Relaxed crystal structures

CaZn7O8 (P3m1), relaxed in HSE06:
{"group": "P3m1", "cell": {"a": 6.628, "c": 5.266}, "sites": [["Ca", "1a", 0, 0, 0], ["Zn", "1b", "1/3", "2/3", 0.4981], ["Zn", "3d", 0.5004, 0.4996, 0.9974], ["Zn", "3d", 0.8287, 0.1713, 0.5025], ["O", "1a", 0, 0, 0.429], ["O", "1b", "1/3", "2/3", 0.8806], ["O", "3d", 0.4988, 0.5012, 0.3775], ["O", "3d", 0.8203, 0.1797, 0.8747]]}

Mo3Zn3N (Fd-3m), relaxed in HSE06:
{"group": "Fd-3m", "origin": 2, "cell": {"a": 11.237}, "sites": [["Mo", "48f", 0.4341, 0.125, 0.125], ["Zn", "16c", 0, 0, 0], ["Zn", "32e", 0.2099, 0.2099, 0.2099], ["N", "16d", 0.5, 0.5, 0.5]]}

Zn5In2Te8 (I-4m2), relaxed in HSE06:
{"group": "I-4m2", "cell": {"a": 8.733, "c": 12.373}, "sites": [["Zn", "2a", 0, 0, 0], ["Zn", "8h", 0.2369, 0.7369, 0.25], ["In", "4f", 0, 0.5, 0.0124], ["Te", "8i", 0.2236, 0, 0.6218], ["Te", "8i", 0.2443, 0, 0.1299]]}

Zn5In2Te8 (C2), relaxed in HSE06:
{"group": "C2", "cell": {"a": 8.724, "b": 24.764, "c": 6.179, "beta": 134.84}, "sites": [["In", "2a", 0, 0.5, 0], ["In", "2b", 0, 0.1279, 0.5], ["Zn", "2b", 0, 0.6279, 0.5], ["Zn", "2a", 0, 0.2591, 0], ["Zn", "2a", 0, 0.7592, 0], ["Zn", "2b", 0, 0.3829, 0.5], ["Zn", "2b", 0, 0.8824, 0.5], ["Te", "4c", 0.2373, 0.0634, 0.0185], ["Te", "4c", 0.7405, 0.196, 0.5], ["Te", "4c", 0.2493, 0.319, -0.0011], ["Te", "4c", 0.727, 0.4431, 0.4548]]}

SrZn2O3 (Cmc21), relaxed in PBEsol:
{"group": "Cmc2_1", "cell": {"a": 10.455, "b": 6.004, "c": 5.362}, "sites": [["Sr", "4a", 0, 0.3005, 0.98], ["Zn", "8b", 0.1748, 0.8296, -0.0055], ["O", "8b", 0.1968, 0.8704, 0.3561], ["O", "4a", 0, 0.2948, 0.4498]]}

Zn2GaO2N (Cmc21), relaxed in HSE06:
{"group": "Cmc2_1", "cell": {"a": 3.214, "b": 16.811, "c": 5.213}, "sites": [["Ga", "4a", 0, 0.7747, 0], ["Zn", "4a", 0, 0.1154, -0.0005], ["Zn", "4a", 0, 0.4438, 0.0106], ["N", "4a", 0, 0.7734, 0.3689], ["O", "4a", 0, 0.1154, 0.3905], ["O", "4a", 0, 0.446, 0.3913]]}
